Relaxed structures from a DFT study of Hg on Al's site in Al2O3 (R-3c)

They can include metastable forms and reference structures, such as a clean host or a free molecule. Learned potentials proposed many of the starting structures, and made any amorphous part.

A periodic cell (Al75HgO114, charge -1), relaxed in DD-r2SCAN (32.2% exact exchange):
190
Lattice="4.7188 10.8976 -4.2966 7.0782 -9.5354 -4.2966 -11.797 -1.3622 -4.2966" pbc="T T T"
O -0.722 -1.485 -11.795
O 1.629 0.11 -11.81
O -0.904 1.393 -11.772
Al -0.014 -0.008 -10.983
Al -0.008 -2.722 -10.501
Al -2.36 1.354 -10.501
Al 2.35 1.356 -10.503
O -1.642 -5.335 -9.658
O -3.807 -4.085 -9.659
O 0.913 -4.081 -9.659
O -1.639 -2.835 -9.65
O 3.081 -2.833 -9.672
O -3.996 -1.252 -9.65
O 0.72 -1.255 -9.659
O 5.43 -1.257 -9.662
O -1.446 -0.002 -9.65
O 3.267 -0.002 -9.667
O 0.721 1.246 -9.658
O -3.994 1.251 -9.659
O 5.42 1.255 -9.66
O -1.643 2.831 -9.659
O 3.08 2.826 -9.664
O -3.808 4.084 -9.672
O 0.905 4.068 -9.678
O -1.644 5.329 -9.67
Al -4.721 -5.448 -8.836
Al -0.004 -5.44 -8.831
Al -2.36 -1.363 -8.824
Al 2.358 -1.364 -8.836
Al 7.071 -1.359 -8.812
Al -4.718 2.724 -8.836
Al -0.008 2.716 -8.831
Al 4.72 2.726 -8.827
Al -2.379 6.793 -8.83
Al 9.437 -0.001 -8.458
Al -4.718 -8.174 -8.35
Al -2.363 -4.088 -8.353
Al 2.357 -4.085 -8.357
Al -4.719 0.002 -8.353
Al 0.001 -0.003 -8.353
Al 4.718 0.001 -8.351
Al 2.363 4.04 -8.351
Al -2.361 4.083 -8.357
Al -4.722 8.173 -8.353
O -0.929 -9.538 -7.517
O -3.082 -8.283 -7.515
O -5.444 -6.702 -7.52
O -0.747 -6.682 -7.521
O -3.279 -5.455 -7.525
O 1.437 -5.441 -7.517
O -5.449 -4.201 -7.53
O -0.728 -4.185 -7.506
O 3.995 -4.178 -7.524
O -3.08 -2.614 -7.506
O 1.642 -2.619 -7.53
O 6.35 -2.62 -7.513
O -5.621 -1.365 -7.506
O -0.917 -1.361 -7.506
O 3.805 -1.364 -7.52
O 8.511 -1.359 -7.498
O -3.083 -0.114 -7.506
O 1.642 -0.112 -7.525
O 6.322 -0.117 -7.475
O -5.445 1.478 -7.525
O -0.732 1.462 -7.506
O 3.993 1.472 -7.515
O 8.723 1.48 -7.498
O -3.274 2.731 -7.53
O 1.439 2.694 -7.521
O 6.166 2.718 -7.514
O -5.442 3.977 -7.52
O -0.727 3.964 -7.517
O 4.003 3.964 -7.517
O 8.712 3.982 -7.512
O 1.643 5.44 -7.504
O -7.78 5.533 -7.475
O -3.1 5.548 -7.524
O -5.627 6.809 -7.512
O -0.959 6.777 -7.527
O -3.087 8.063 -7.516
Al -7.08 -6.819 -6.681
Al -2.371 -6.811 -6.68
Al 2.346 -6.814 -6.686
Al -4.716 -2.741 -6.684
Al 0.011 -2.714 -6.684
Al 4.725 -2.722 -6.681
Al 9.437 -2.71 -6.687
Al -7.073 1.371 -6.68
Al -2.376 1.367 -6.684
Al 2.363 1.352 -6.68
Al 7.09 1.353 -6.687
Al 0.007 5.439 -6.686
Al 4.714 5.445 -6.677
Al -4.726 5.453 -6.681
Al -2.361 9.539 -6.677
Al 2.354 -9.528 -6.17
Al -4.732 -5.468 -6.222
Al -0.006 -5.449 -6.208
Al 4.718 -5.446 -6.209
Al -7.076 -1.358 -6.208
Al -2.36 -1.363 -6.193
Al 2.38 -1.364 -6.222
Al 7.084 -1.358 -6.204
Al -9.44 2.734 -6.206
Al -4.729 2.743 -6.222
Al 0.001 2.719 -6.208
Al 4.727 2.719 -6.206
Al -2.363 6.809 -6.209
Al 2.354 6.802 -6.17
Al 7.08 6.809 -6.209
O 0.903 -6.798 -5.358
O 5.633 -6.801 -5.365
O -1.641 -5.575 -5.374
O 3.082 -5.553 -5.374
O 7.801 -5.555 -5.37
O -8.71 -3.981 -5.374
O -4.019 -4.005 -5.42
O 0.733 -3.982 -5.37
O 5.443 -3.978 -5.375
O -6.175 -2.733 -5.37
O 3.283 -2.726 -5.374
O -8.699 -1.471 -5.358
O 0.757 -1.478 -5.42
O 5.446 -1.477 -5.362
O -6.368 0.12 -5.374
O 3.1 0.112 -5.382
O -8.531 1.367 -5.368
O -3.819 1.394 -5.42
O 0.928 1.366 -5.374
O 5.637 1.363 -5.361
O -6.368 2.629 -5.382
O -1.639 2.626 -5.37
O 3.089 2.616 -5.368
O -4.002 4.206 -5.374
O 0.715 4.181 -5.358
O 5.445 4.193 -5.37
O -1.453 5.445 -5.374
O 3.279 5.428 -5.364
O 5.45 6.694 -5.365
O 3.068 -8.037 -5.349
O -1.455 -2.724 -5.327
O -3.992 -1.467 -5.327
O -1.635 0.102 -5.327
O 0.705 6.675 -5.349
O 3.092 8.177 -5.256
O 0.816 9.578 -5.256
Al 4.724 -8.17 -4.515
Al -2.396 -4.151 -4.531
Al 2.383 -4.095 -4.533
Al -9.438 -0.004 -4.531
Al 0.072 0 -4.531
Al 4.728 -0.003 -4.534
Al -4.757 0.062 -4.531
Al -2.366 4.111 -4.533
Al 2.355 4.087 -4.531
Al 4.718 8.165 -4.515
Al 2.359 -6.814 -4.057
Al -4.787 -2.754 -4.074
Al 0.057 -2.769 -4.074
Al 4.72 -2.725 -4.061
Al -7.121 1.381 -4.055
Al -2.352 1.434 -4.074
Al 2.396 1.388 -4.055
Al 0 5.449 -4.057
Al 4.717 5.447 -4.054
O 1.637 -5.343 -3.22
O -0.919 -4.09 -3.216
O 3.821 -4.097 -3.227
O -3.26 -3.158 -3.25
O 1.686 -2.857 -3.231
O 4.007 -1.25 -3.22
O -5.443 -1.248 -3.216
O -0.356 -1.245 -3.25
O 1.543 0.065 -3.207
O -3.465 0.314 -3.25
O -0.72 1.249 -3.216
O -5.549 1.304 -3.207
O 4.024 1.262 -3.224
O 1.641 2.847 -3.221
O -3.09 2.889 -3.231
O -0.912 4.089 -3.22
O 3.804 4.084 -3.219
O 1.639 5.343 -3.217
Hg -2.36 -1.363 -2.849
Al 2.362 -1.352 -2.39
Al 0.003 2.722 -2.38
Al 0.008 -0.001 -1.873
O 0.942 -1.365 -1.052
O 0.736 1.487 -1.067
O -1.551 -0.049 -0.959

A periodic cell (Al75HgO114, charge +1, net moment 2 μB), relaxed in r2SCAN:
190
Lattice="4.7594 10.9914 -4.332 7.1392 -9.6175 -4.332 -11.8986 -1.3739 -4.332" pbc="T T T"
O -0.733 -1.488 -11.91
O 1.649 0.115 -11.923
O -0.918 1.376 -11.92
Al -0.003 -0.002 -11.078
Al 0.005 -2.749 -10.585
Al -2.379 1.375 -10.586
Al 2.379 1.374 -10.597
O -4.026 -1.263 -9.754
O 0.728 -1.262 -9.755
O 5.486 -1.262 -9.75
O -1.457 0.001 -9.75
O 3.301 0.001 -9.757
O 0.729 1.262 -9.757
O 5.487 1.262 -9.755
O 3.107 2.859 -9.757
O 0.922 4.122 -9.755
O -1.644 -5.376 -9.742
O -3.834 -4.118 -9.744
O 0.923 -4.122 -9.742
O -1.647 -2.858 -9.748
O 3.108 -2.858 -9.748
O -4.027 1.263 -9.745
O -1.65 2.858 -9.748
O -3.835 4.116 -9.743
O -1.653 5.383 -9.742
Al -4.767 -5.482 -8.895
Al 0.005 -5.49 -8.897
Al -2.378 -1.375 -8.911
Al 2.378 -1.373 -8.927
Al 7.138 -1.371 -8.911
Al -4.752 2.747 -8.901
Al 0.001 2.748 -8.927
Al 4.758 2.746 -8.927
Al -2.379 6.862 -8.897
Al -4.76 -8.231 -8.405
Al -2.38 -4.123 -8.42
Al 2.376 -4.122 -8.422
Al -4.741 0.008 -8.421
Al -0.008 -0.004 -8.434
Al 4.766 -0.004 -8.434
Al 9.518 0.001 -8.42
Al -2.379 4.125 -8.422
Al 2.379 4.13 -8.434
Al -4.771 8.237 -8.405
O -0.925 -9.621 -7.591
O -3.106 -8.355 -7.591
O -5.495 -6.756 -7.571
O -0.73 -6.763 -7.588
O -3.303 -5.491 -7.578
O 1.457 -5.496 -7.578
O -5.494 -4.236 -7.578
O -0.731 -4.238 -7.581
O 4.02 -4.227 -7.577
O -3.102 -2.64 -7.581
O 1.641 -2.641 -7.586
O 6.407 -2.631 -7.584
O -5.635 -1.398 -7.589
O -0.922 -1.374 -7.584
O 3.838 -1.381 -7.591
O 8.595 -1.366 -7.581
O -3.104 -0.112 -7.584
O 1.651 -0.121 -7.606
O 6.409 -0.111 -7.584
O -5.462 1.497 -7.572
O -0.736 1.488 -7.591
O 4.038 1.491 -7.606
O 8.794 1.487 -7.581
O 6.225 2.743 -7.586
O -3.291 2.753 -7.577
O 1.448 2.752 -7.606
O -5.485 4.01 -7.576
O -0.729 4.02 -7.586
O 4.035 4.015 -7.591
O 8.79 4.01 -7.578
O -7.864 5.604 -7.578
O -3.109 5.608 -7.578
O 1.65 5.606 -7.584
O -5.681 6.864 -7.571
O -0.926 6.873 -7.581
O -3.113 8.135 -7.588
Al 2.379 1.374 -6.826
Al -7.141 -6.872 -6.736
Al -2.381 -6.867 -6.746
Al 2.378 -6.868 -6.736
Al -4.742 -2.766 -6.736
Al -0.014 -2.755 -6.743
Al 4.763 -2.749 -6.741
Al 9.525 -2.723 -6.736
Al -7.089 1.43 -6.7
Al -2.384 1.37 -6.741
Al 7.151 1.366 -6.743
Al -4.758 5.496 -6.736
Al 0 5.511 -6.744
Al 4.757 5.5 -6.741
Al -2.378 9.616 -6.746
Al 2.377 -9.612 -6.253
Al -4.764 -5.5 -6.253
Al 0 -5.498 -6.254
Al 4.737 -5.481 -6.252
Al -2.39 -1.383 -6.265
Al 2.362 -1.42 -6.29
Al 7.151 -1.378 -6.265
Al -4.736 2.759 -6.252
Al -0.033 2.785 -6.29
Al 4.807 2.757 -6.29
Al 7.136 6.844 -6.252
Al -2.382 6.87 -6.254
Al 2.376 6.882 -6.265
Al -7.102 -1.384 -6.218
Al -9.529 2.785 -6.218
O 3.21 0.064 -5.532
O 0.829 1.309 -5.532
O 3.098 2.748 -5.532
O 3.108 -8.13 -5.41
O 0.92 -6.871 -5.416
O 5.668 -6.865 -5.411
O -1.651 -5.609 -5.418
O 3.101 -5.607 -5.411
O 7.853 -5.592 -5.383
O -8.788 -4.024 -5.411
O -4.032 -4.015 -5.416
O 0.726 -4.015 -5.413
O 5.481 -4.01 -5.409
O -6.214 -2.758 -5.41
O -1.461 -2.753 -5.422
O 3.297 -2.753 -5.414
O -8.794 -1.481 -5.446
O -4.03 -1.491 -5.412
O 0.725 -1.494 -5.421
O 5.507 -1.505 -5.421
O -6.391 0.116 -5.383
O -1.678 0.104 -5.421
O -8.6 1.369 -5.446
O -3.835 1.379 -5.409
O 5.69 1.375 -5.421
O -6.4 2.645 -5.411
O -1.654 2.642 -5.414
O -4.028 4.239 -5.411
O 0.722 4.241 -5.421
O 5.494 4.232 -5.414
O -1.461 5.5 -5.413
O 3.308 5.522 -5.421
O 0.725 6.763 -5.422
O 5.49 6.752 -5.409
O 3.103 8.357 -5.412
O 0.918 9.62 -5.416
Al 4.751 -8.241 -4.565
Al -2.383 -4.124 -4.579
Al 2.374 -4.128 -4.569
Al -0.073 -0.055 -4.58
Al -9.52 0 -4.58
Al -4.745 -0.001 -4.563
Al 4.842 -0.035 -4.58
Al -2.384 4.129 -4.569
Al 2.368 4.212 -4.58
Al 4.75 8.23 -4.563
Al 2.381 -6.872 -4.09
Al -0.003 -2.768 -4.089
Al 4.753 -2.759 -4.089
Al -4.761 -2.748 -4.088
Al -7.129 1.367 -4.073
Al -2.388 1.385 -4.089
Al -0.017 5.508 -4.089
Al 4.771 5.497 -4.089
Hg 2.379 1.374 -4.003
O -0.926 -4.126 -3.252
O -0.774 -1.291 -3.257
O 4.029 -1.25 -3.262
O -0.718 1.257 -3.262
O 3.826 4.114 -3.262
O 1.647 5.437 -3.257
O 1.649 -5.396 -3.245
O 3.834 -4.125 -3.244
O -3.116 -2.864 -3.249
O 1.646 -2.888 -3.24
O -5.485 -1.264 -3.246
O 1.331 -0.21 -3.207
O -3.302 0.006 -3.246
O -5.484 1.266 -3.239
O 4.275 1.259 -3.207
O -3.111 2.863 -3.244
O 1.531 3.073 -3.207
O -0.946 4.139 -3.24
Al -2.406 -1.381 -2.404
Al 2.402 -1.446 -2.368
Al -0.074 2.764 -2.368
Al -0.028 -0.027 -1.886
O 0.915 -1.394 -1.051
O -1.663 -0.11 -1.078
O 0.734 1.486 -1.114

A periodic cell (Al75HgO114, charge -1), relaxed in r2SCAN:
190
Lattice="4.7594 10.9914 -4.332 7.1392 -9.6175 -4.332 -11.8986 -1.3739 -4.332" pbc="T T T"
O -0.727 -1.498 -11.892
O 1.644 0.111 -11.908
O -0.911 1.406 -11.868
Al -0.014 -0.008 -11.076
Al -0.008 -2.745 -10.585
Al -2.379 1.365 -10.585
Al 2.371 1.368 -10.588
O 3.108 -2.857 -9.752
O -3.84 4.12 -9.752
O 0.914 4.103 -9.759
O -1.658 5.375 -9.75
O -1.655 -5.381 -9.737
O -3.84 -4.12 -9.738
O 0.922 -4.116 -9.738
O -1.653 -2.86 -9.73
O -4.03 -1.262 -9.73
O 0.727 -1.265 -9.738
O 5.478 -1.268 -9.741
O -1.458 -0.002 -9.73
O 3.296 -0.002 -9.747
O -4.028 1.262 -9.738
O 0.727 1.257 -9.737
O 5.468 1.266 -9.74
O -1.657 2.856 -9.738
O 3.107 2.85 -9.744
Al -4.761 -5.495 -8.911
Al -0.004 -5.486 -8.906
Al -2.38 -1.374 -8.899
Al 2.379 -1.376 -8.911
Al 7.132 -1.372 -8.886
Al -4.758 2.748 -8.911
Al -0.007 2.74 -8.906
Al 4.761 2.75 -8.903
Al -2.399 6.851 -8.905
Al 9.518 0 -8.528
Al -4.759 -8.245 -8.417
Al -2.383 -4.123 -8.42
Al 2.377 -4.12 -8.425
Al -4.759 0.002 -8.42
Al 0.001 -0.003 -8.42
Al 4.759 0.001 -8.417
Al -2.381 4.119 -8.425
Al 2.383 4.074 -8.418
Al -4.762 8.244 -8.421
O -0.936 -9.619 -7.579
O -3.108 -8.354 -7.578
O -5.491 -6.759 -7.582
O -0.753 -6.739 -7.583
O -3.306 -5.502 -7.588
O 1.449 -5.487 -7.579
O -5.496 -4.237 -7.592
O -0.733 -4.221 -7.568
O 4.03 -4.214 -7.586
O -3.106 -2.636 -7.568
O 1.657 -2.641 -7.592
O 6.405 -2.642 -7.575
O -5.669 -1.377 -7.568
O -0.925 -1.373 -7.568
O 3.838 -1.376 -7.582
O 8.585 -1.371 -7.56
O -3.11 -0.115 -7.568
O 1.657 -0.113 -7.588
O -5.491 1.491 -7.588
O -0.738 1.475 -7.568
O 4.028 1.485 -7.578
O 8.799 1.493 -7.56
O 1.452 2.717 -7.583
O 6.219 2.742 -7.576
O -3.302 2.755 -7.592
O -5.488 4.012 -7.582
O -0.733 3.999 -7.579
O 4.038 3.999 -7.58
O 8.787 4.017 -7.575
O 1.657 5.487 -7.567
O -3.126 5.597 -7.586
O -0.967 6.837 -7.589
O -5.675 6.868 -7.575
O -3.113 8.133 -7.579
O 6.376 -0.118 -7.536
O -7.846 5.581 -7.536
Al -7.141 -6.877 -6.738
Al -2.391 -6.869 -6.737
Al 2.367 -6.873 -6.744
Al -4.756 -2.765 -6.742
Al 0.012 -2.737 -6.742
Al 4.766 -2.746 -6.738
Al 9.519 -2.733 -6.744
Al -7.133 1.383 -6.737
Al -2.397 1.379 -6.742
Al 2.384 1.363 -6.737
Al 7.152 1.365 -6.744
Al -4.766 5.5 -6.738
Al 0.008 5.486 -6.744
Al 4.755 5.492 -6.734
Al -2.381 9.622 -6.734
Al -4.772 -5.514 -6.272
Al -0.006 -5.496 -6.258
Al 4.759 -5.493 -6.258
Al -7.137 -1.37 -6.258
Al 2.401 -1.376 -6.272
Al 7.146 -1.37 -6.253
Al 0.002 2.743 -6.258
Al 4.768 2.743 -6.256
Al -9.52 2.758 -6.256
Al -4.77 2.767 -6.272
Al -2.383 6.868 -6.258
Al 7.141 6.868 -6.258
Al 2.377 -9.613 -6.218
Al -2.38 -1.374 -6.241
Al 2.376 6.865 -6.218
O -4.053 -4.039 -5.466
O 0.764 -1.491 -5.466
O -3.851 1.407 -5.466
O 3.095 -8.107 -5.393
O 0.911 -6.857 -5.403
O 5.682 -6.859 -5.409
O -1.654 -5.623 -5.419
O 3.109 -5.601 -5.418
O 7.869 -5.603 -5.415
O -8.785 -4.015 -5.419
O 0.74 -4.016 -5.415
O 5.49 -4.012 -5.42
O -6.228 -2.756 -5.415
O -1.466 -2.748 -5.372
O 3.312 -2.749 -5.418
O -8.773 -1.484 -5.403
O -4.027 -1.479 -5.372
O 5.493 -1.489 -5.406
O -6.423 0.122 -5.419
O -1.647 0.104 -5.372
O 3.128 0.113 -5.427
O -8.604 1.379 -5.412
O 0.937 1.379 -5.419
O 5.686 1.375 -5.406
O -1.652 2.648 -5.415
O 3.116 2.639 -5.412
O -6.422 2.652 -5.427
O -4.036 4.243 -5.418
O 0.722 4.217 -5.403
O 5.492 4.229 -5.415
O -1.465 5.492 -5.419
O 3.307 5.476 -5.408
O 0.713 6.733 -5.393
O 5.497 6.751 -5.409
O 3.12 8.248 -5.297
O 0.823 9.66 -5.297
Al 4.764 -8.239 -4.554
Al -2.416 -4.186 -4.571
Al 2.404 -4.13 -4.573
Al -9.519 -0.004 -4.571
Al 0.073 0 -4.571
Al 4.769 -0.003 -4.574
Al -4.797 0.063 -4.571
Al -2.386 4.147 -4.573
Al 2.376 4.122 -4.571
Al 4.761 8.236 -4.554
Al 2.379 -6.872 -4.089
Al -4.828 -2.775 -4.106
Al 0.057 -2.794 -4.106
Al 4.762 -2.748 -4.093
Al -7.182 1.393 -4.086
Al -2.369 1.446 -4.106
Al 2.418 1.4 -4.086
Al 0.001 5.496 -4.089
Al 4.758 5.494 -4.085
O 3.854 -4.132 -3.254
O -3.289 -3.189 -3.277
O 1.7 -2.882 -3.257
O -0.354 -1.254 -3.277
O -3.497 0.32 -3.277
O 4.059 1.273 -3.251
O -3.115 2.913 -3.257
O 1.651 -5.389 -3.247
O -0.926 -4.126 -3.243
O -5.49 -1.258 -3.243
O 4.042 -1.261 -3.247
O 1.557 0.065 -3.235
O -5.596 1.316 -3.235
O -0.724 1.26 -3.243
O 1.656 2.871 -3.248
O -0.919 4.124 -3.247
O 3.838 4.12 -3.246
O 1.654 5.389 -3.244
Hg -2.38 -1.374 -2.878
Al 2.383 -1.362 -2.412
Al 0.004 2.746 -2.402
Al 0.005 -0.001 -1.886
O 0.951 -1.376 -1.061
O 0.742 1.5 -1.076
O -1.565 -0.048 -0.965
